Relaxed structures from a DFT study of Be on In's site at the antiphase boundary on (110) in InAs (F-43m)

They can include metastable forms and reference structures, such as a clean host or a free molecule. Learned potentials proposed many of the starting structures, and made any amorphous part.

A guest at one site (As64BeIn63, charge -1), relaxed in r2SCAN:
128
Lattice="8.6396 -6.1091 0 8.6396 6.1091 0 0 0 34.6394" pbc="T T T"
As 8.64 -1.247 1.045
In 6.478 -2.78 1.126
In 10.802 -2.78 1.126
As 4.329 -1.236 1.051
As 12.952 -1.236 1.051
In 6.479 3.344 1.131
In 10.802 3.344 1.131
As 8.64 4.87 1.08
In 4.346 0.292 3.224
In 8.64 0.287 3.207
In 12.934 0.292 3.224
In 8.64 -5.86 3.285
As 6.479 -4.319 3.275
As 10.801 -4.319 3.275
As 6.501 1.845 3.309
As 10.779 1.845 3.309
As 4.352 -1.267 5.347
As 8.64 -1.258 5.337
As 12.928 -1.267 5.347
In 6.503 -2.823 5.483
In 10.777 -2.823 5.483
In 6.528 3.436 5.473
In 10.752 3.436 5.473
As 8.64 5.048 5.584
Be 8.64 -5.827 7.445
As 6.694 -4.566 7.532
As 10.587 -4.565 7.532
As 6.445 1.715 7.539
As 10.836 1.715 7.539
In 4.248 0.151 7.581
In 8.641 0.155 7.577
In 13.033 0.151 7.581
In 8.64 4.708 9.301
As 6.51 -3.308 9.646
As 10.77 -3.308 9.647
In 4.329 -1.73 9.615
In 8.64 -1.693 9.644
In 12.95 -1.731 9.615
As 6.555 2.932 9.665
As 10.725 2.932 9.666
In 2.139 1.186 11.796
In 15.142 1.187 11.796
In 6.488 1.251 11.766
In 10.792 1.251 11.767
As 8.64 5.758 11.806
As 4.34 -0.301 11.865
As 8.64 -0.29 11.894
As 12.941 -0.301 11.865
As 6.479 -3.349 13.958
As 10.802 -3.349 13.958
In 4.328 -1.803 14.026
In 8.64 -1.819 14.036
In 12.953 -1.803 14.026
As 6.476 2.774 13.961
As 10.805 2.774 13.96
In 8.64 4.3 13.996
In 2.159 1.243 16.123
In 6.48 1.248 16.121
In 10.801 1.248 16.12
In 15.122 1.242 16.123
As 4.322 -0.286 16.201
As 8.64 -0.286 16.201
As 12.959 -0.286 16.201
As 8.64 5.818 16.181
As 6.481 -3.342 18.302
As 10.799 -3.343 18.302
As 6.481 2.768 18.302
As 10.8 2.768 18.302
In 4.321 -1.81 18.363
In 8.64 -1.808 18.364
In 12.959 -1.81 18.363
In 8.64 4.302 18.352
As 4.321 -0.289 20.545
As 8.64 -0.288 20.547
As 12.96 -0.289 20.545
In 2.16 1.241 20.455
In 6.481 1.243 20.455
In 10.8 1.243 20.455
In 15.12 1.241 20.455
As 8.64 5.819 20.54
As 6.481 -3.364 22.627
As 10.8 -3.364 22.627
As 6.48 2.747 22.627
As 10.8 2.747 22.627
In 4.321 -1.839 22.706
In 8.64 -1.84 22.707
In 12.959 -1.839 22.706
In 8.64 4.271 22.704
As 4.321 -0.199 24.853
As 8.64 -0.199 24.853
As 12.96 -0.199 24.853
In 2.16 1.385 24.899
In 6.481 1.386 24.899
In 10.8 1.386 24.899
In 15.12 1.385 24.899
As 8.64 5.909 24.854
In 6.481 -2.912 26.992
In 10.799 -2.912 26.992
As 4.321 -1.328 27.037
As 8.64 -1.327 27.037
As 12.959 -1.328 27.037
In 6.48 3.198 26.993
In 10.8 3.198 26.993
As 8.64 4.781 27.04
In 8.64 -5.799 29.192
In 4.321 0.312 29.185
In 8.64 0.313 29.184
In 12.959 0.312 29.185
As 6.481 -4.274 29.262
As 10.8 -4.274 29.262
As 6.48 1.837 29.264
As 10.8 1.837 29.264
As 4.322 -1.239 31.343
As 8.64 -1.236 31.344
As 12.959 -1.239 31.343
In 6.482 -2.77 31.434
In 10.798 -2.77 31.434
In 6.481 3.341 31.438
In 10.799 3.341 31.438
As 8.64 4.873 31.358
In 8.64 -5.828 33.549
In 4.323 0.281 33.525
In 8.64 0.284 33.528
In 12.958 0.281 33.525
As 6.48 -4.298 33.584
As 10.801 -4.297 33.584
As 6.48 1.818 33.591
As 10.801 1.818 33.591

A guest at one site (As64BeIn63, charge -1), relaxed in r2SCAN:
128
Lattice="8.6396 -6.1091 0 8.6396 6.1091 0 0 0 34.6394" pbc="T T T"
As 8.635 -1.264 1.058
As 12.966 -1.264 1.058
As 4.305 -1.215 1.074
In 10.8 3.344 1.119
As 8.656 4.894 1.074
In 6.456 -2.772 1.15
In 10.8 -2.793 1.226
In 6.506 3.337 1.15
In 8.702 -5.751 3.226
In 4.259 0.358 3.226
As 6.457 -4.339 3.286
In 8.665 0.218 3.258
In 12.935 0.218 3.258
As 6.504 1.77 3.285
As 10.8 1.792 3.259
As 10.8 -4.149 3.508
As 8.888 -1.413 5.316
As 12.713 -1.413 5.316
As 4.36 -1.249 5.313
As 8.601 4.861 5.313
In 6.581 -2.716 5.394
Be 10.8 -2.73 5.376
In 6.38 3.393 5.394
In 10.801 3.375 5.393
As 10.8 -4.207 7.278
In 8.728 -5.882 7.507
As 6.475 -4.416 7.486
In 8.656 0.099 7.477
In 12.944 0.099 7.477
In 4.233 0.227 7.507
As 6.485 1.693 7.485
As 10.8 1.707 7.511
As 6.451 -3.242 9.645
As 10.8 -3.248 9.572
In 8.634 -1.674 9.598
In 12.967 -1.674 9.598
In 4.297 -1.632 9.575
As 6.51 2.867 9.645
In 8.664 4.477 9.575
As 10.8 2.862 9.675
In 2.161 1.228 11.727
In 6.49 1.228 11.779
In 10.8 1.207 11.791
In 15.11 1.228 11.779
As 4.325 -0.293 11.872
As 8.638 -0.313 11.881
As 12.963 -0.313 11.881
As 8.636 5.816 11.872
As 10.8 -3.35 13.932
As 6.477 -3.34 13.962
In 4.32 -1.803 14.031
In 8.643 -1.817 14.039
In 12.958 -1.817 14.039
As 6.484 2.769 13.962
As 10.8 2.77 13.959
In 8.641 4.306 14.031
In 2.161 1.247 16.111
In 6.483 1.245 16.127
In 10.8 1.249 16.128
In 15.117 1.245 16.127
As 4.321 -0.285 16.203
As 8.643 -0.288 16.205
As 12.958 -0.288 16.205
As 8.64 5.825 16.203
As 6.48 -3.342 18.307
As 10.8 -3.345 18.299
As 6.481 2.767 18.307
As 10.8 2.768 18.308
In 4.321 -1.807 18.37
In 8.642 -1.81 18.372
In 12.959 -1.81 18.372
In 8.64 4.302 18.37
In 2.161 1.243 20.46
In 6.482 1.242 20.464
In 10.8 1.242 20.464
In 15.119 1.242 20.464
As 4.321 -0.289 20.552
As 8.641 -0.291 20.553
As 12.96 -0.291 20.553
As 8.64 5.82 20.552
As 6.48 -3.364 22.636
As 10.8 -3.365 22.636
As 6.481 2.745 22.636
As 10.8 2.746 22.636
In 4.32 -1.838 22.717
In 8.641 -1.84 22.718
In 12.96 -1.84 22.718
In 8.641 4.271 22.717
As 4.321 -0.198 24.862
As 8.641 -0.201 24.863
As 12.96 -0.201 24.863
In 2.161 1.387 24.915
In 6.482 1.386 24.911
In 10.8 1.386 24.911
In 15.119 1.386 24.911
As 8.64 5.911 24.862
In 6.479 -2.912 27.007
In 10.8 -2.914 27.016
As 4.32 -1.325 27.048
As 8.64 -1.329 27.048
As 12.96 -1.329 27.048
In 6.482 3.197 27.007
In 10.8 3.198 27.005
As 8.641 4.784 27.048
In 8.642 -5.796 29.201
In 4.319 0.314 29.201
In 8.642 0.31 29.2
In 12.959 0.31 29.2
As 6.479 -4.274 29.275
As 10.8 -4.27 29.291
As 6.482 1.835 29.275
As 10.8 1.836 29.273
As 4.319 -1.234 31.36
As 8.64 -1.244 31.356
As 12.961 -1.244 31.356
In 10.8 3.34 31.45
As 8.642 4.875 31.36
In 6.476 -2.769 31.451
In 10.8 -2.772 31.478
In 6.485 3.34 31.45
In 8.642 -5.819 33.544
In 4.319 0.291 33.544
In 8.638 0.27 33.545
In 12.963 0.27 33.545
As 6.472 -4.293 33.601
As 10.8 -4.286 33.642
As 6.489 1.817 33.601
As 10.8 1.803 33.592

A guest at one site (As64BeIn63, charge -1), relaxed in r2SCAN:
128
Lattice="8.6396 -6.1091 0 8.6396 6.1091 0 0 0 34.6394" pbc="T T T"
As 8.641 -1.263 1.024
As 4.347 -1.279 1.053
As 12.934 -1.279 1.053
In 6.544 3.422 1.144
In 10.737 3.422 1.144
In 6.506 -2.835 1.168
In 10.775 -2.835 1.168
As 8.641 5.041 1.286
Be 8.641 -5.818 3.172
As 6.719 -4.484 3.237
As 10.562 -4.484 3.237
In 4.234 0.319 3.161
In 8.641 0.297 3.155
In 13.046 0.319 3.161
As 6.451 1.803 3.244
As 10.83 1.803 3.244
As 8.64 5.054 5.051
In 6.508 -2.813 5.293
In 10.773 -2.813 5.293
As 4.348 -1.266 5.272
As 12.932 -1.266 5.272
As 8.64 -1.243 5.295
In 6.545 3.452 5.326
In 10.735 3.452 5.327
In 8.641 -5.998 7.422
As 6.479 -4.407 7.482
As 10.802 -4.408 7.482
In 4.353 0.152 7.503
In 8.641 0.163 7.529
In 12.928 0.152 7.503
As 6.497 1.764 7.468
As 10.784 1.764 7.467
In 4.333 -1.662 9.6
In 8.64 -1.677 9.6
In 12.948 -1.662 9.6
In 8.64 4.452 9.563
As 6.481 -3.264 9.657
As 10.8 -3.264 9.657
As 6.479 2.871 9.663
As 10.802 2.871 9.663
In 2.161 1.212 11.793
In 6.481 1.218 11.789
In 10.8 1.218 11.789
In 15.12 1.212 11.793
As 4.323 -0.309 11.887
As 8.641 -0.31 11.882
As 12.958 -0.309 11.887
As 8.641 5.798 11.861
As 6.482 -3.347 13.968
As 10.799 -3.347 13.968
In 4.322 -1.815 14.048
In 8.64 -1.812 14.046
In 12.959 -1.815 14.048
As 6.481 2.764 13.967
As 10.8 2.764 13.967
In 8.64 4.297 14.031
In 2.16 1.243 16.138
In 6.481 1.244 16.138
In 10.8 1.244 16.138
In 15.121 1.243 16.138
As 4.321 -0.289 16.213
As 8.64 -0.289 16.214
As 12.96 -0.289 16.213
As 8.64 5.817 16.204
As 6.481 -3.345 18.316
As 10.8 -3.345 18.316
As 6.48 2.766 18.316
As 10.801 2.766 18.316
In 4.322 -1.811 18.383
In 8.64 -1.811 18.383
In 12.959 -1.811 18.383
In 8.64 4.299 18.378
In 2.16 1.24 20.475
In 6.481 1.242 20.475
In 10.8 1.242 20.475
In 15.121 1.24 20.475
As 4.321 -0.291 20.561
As 8.64 -0.291 20.561
As 12.96 -0.291 20.561
As 8.64 5.817 20.56
As 6.481 -3.366 22.645
As 10.8 -3.366 22.645
As 6.481 2.746 22.645
As 10.8 2.746 22.645
In 4.322 -1.84 22.729
In 8.64 -1.84 22.729
In 12.959 -1.84 22.729
In 8.64 4.271 22.732
As 4.321 -0.199 24.871
As 8.64 -0.198 24.869
As 12.96 -0.199 24.871
In 2.161 1.386 24.924
In 6.48 1.388 24.923
In 10.8 1.388 24.923
In 15.12 1.386 24.924
As 8.64 5.909 24.879
In 6.482 -2.91 27.017
In 10.799 -2.91 27.017
In 6.481 3.2 27.019
In 10.8 3.2 27.019
As 4.322 -1.326 27.056
As 8.64 -1.324 27.054
As 12.959 -1.326 27.056
As 8.64 4.783 27.067
In 8.64 -5.8 29.236
In 4.324 0.314 29.211
In 8.64 0.316 29.21
In 12.957 0.314 29.211
As 6.48 -4.276 29.281
As 10.801 -4.275 29.281
As 6.481 1.842 29.287
As 10.8 1.842 29.287
As 4.329 -1.232 31.367
As 8.64 -1.244 31.357
As 12.952 -1.232 31.367
As 8.64 4.883 31.407
In 6.478 -2.775 31.46
In 10.803 -2.775 31.46
In 6.481 3.352 31.462
In 10.8 3.353 31.462
In 8.64 0.296 33.529
In 8.64 -5.85 33.636
As 6.476 -4.313 33.597
As 10.805 -4.313 33.597
In 4.346 0.288 33.56
In 12.935 0.288 33.56
As 6.497 1.846 33.621
As 10.784 1.846 33.621

A guest at one site (As64BeIn63, charge -1), relaxed in r2SCAN:
128
Lattice="8.6396 -6.1091 0 8.6396 6.1091 0 0 0 34.6394" pbc="T T T"
As 8.879 -1.427 1.009
As 12.722 -1.428 1.009
As 4.352 -1.252 1.009
As 8.609 4.857 1.009
Be 10.8 -2.762 1.056
In 6.568 -2.738 1.074
In 6.393 3.372 1.074
In 10.8 3.351 1.078
As 10.8 -4.12 2.959
In 8.705 -5.736 3.09
In 8.666 0.222 3.063
In 12.934 0.222 3.063
In 4.256 0.373 3.09
As 6.454 -4.332 3.198
As 6.507 1.777 3.198
As 10.8 1.793 3.225
In 10.8 -2.769 5.248
As 4.303 -1.186 5.246
As 8.658 4.923 5.246
In 6.455 -2.734 5.319
As 8.637 -1.238 5.27
As 12.964 -1.238 5.27
In 6.506 3.375 5.319
In 10.8 3.381 5.348
In 8.64 -5.955 7.517
As 6.474 -4.373 7.485
As 10.8 -4.378 7.456
In 8.638 0.144 7.518
In 12.963 0.144 7.518
In 4.321 0.154 7.517
As 6.487 1.736 7.485
As 10.8 1.727 7.491
As 10.8 -3.252 9.646
In 4.322 -1.662 9.61
In 8.64 -1.667 9.611
In 12.961 -1.667 9.611
In 8.639 4.447 9.61
As 6.478 -3.25 9.671
As 6.482 2.859 9.671
As 10.8 2.861 9.672
In 2.161 1.219 11.791
In 6.482 1.214 11.805
In 10.8 1.216 11.806
In 15.118 1.214 11.805
As 4.32 -0.307 11.894
As 8.642 -0.311 11.894
As 12.959 -0.311 11.894
As 8.641 5.802 11.894
As 6.48 -3.345 13.978
As 10.8 -3.347 13.972
As 6.481 2.764 13.978
As 10.8 2.764 13.979
In 4.32 -1.812 14.059
In 8.641 -1.814 14.059
In 12.96 -1.814 14.059
In 8.641 4.297 14.059
In 2.161 1.244 16.149
As 4.321 -0.288 16.223
As 8.641 -0.29 16.223
As 12.96 -0.29 16.223
In 6.481 1.244 16.151
In 10.8 1.244 16.152
In 15.119 1.244 16.151
As 8.64 5.821 16.223
As 6.48 -3.344 18.326
As 10.8 -3.345 18.327
As 6.481 2.765 18.326
As 10.8 2.765 18.326
In 4.32 -1.81 18.395
In 8.641 -1.812 18.396
In 12.96 -1.812 18.396
In 8.641 4.299 18.395
In 2.161 1.242 20.492
In 6.481 1.241 20.488
In 10.8 1.241 20.488
In 15.119 1.241 20.488
As 4.321 -0.291 20.572
As 8.641 -0.292 20.571
As 12.96 -0.292 20.571
As 8.64 5.818 20.571
As 6.48 -3.364 22.655
As 10.8 -3.366 22.663
In 4.32 -1.839 22.742
In 8.641 -1.841 22.742
In 12.96 -1.841 22.742
As 6.481 2.745 22.655
As 10.8 2.745 22.654
In 8.641 4.27 22.742
As 4.32 -0.196 24.88
As 8.642 -0.2 24.88
As 12.959 -0.2 24.88
In 2.161 1.391 24.949
In 6.482 1.387 24.935
In 10.8 1.388 24.935
In 15.118 1.387 24.935
As 8.641 5.914 24.88
In 6.476 -2.908 27.029
In 6.484 3.201 27.029
In 10.8 3.202 27.028
In 10.8 -2.912 27.055
As 4.32 -1.321 27.066
As 8.639 -1.329 27.064
As 12.961 -1.329 27.064
As 8.641 4.788 27.066
In 8.641 -5.786 29.222
In 4.32 0.323 29.222
In 8.638 0.305 29.225
In 12.963 0.305 29.225
As 6.473 -4.268 29.292
As 10.8 -4.264 29.328
As 6.489 1.842 29.292
As 10.8 1.828 29.285
As 8.637 -1.259 31.365
As 12.964 -1.259 31.365
As 4.306 -1.209 31.385
In 10.8 3.352 31.449
As 8.655 4.9 31.385
In 6.456 -2.763 31.475
In 10.8 -2.789 31.541
In 6.505 3.346 31.475
In 8.704 -5.745 33.551
As 6.456 -4.334 33.595
In 8.665 0.218 33.582
In 12.936 0.218 33.582
In 4.257 0.364 33.551
As 6.505 1.775 33.595
As 10.8 1.795 33.572
As 10.8 -4.136 33.81
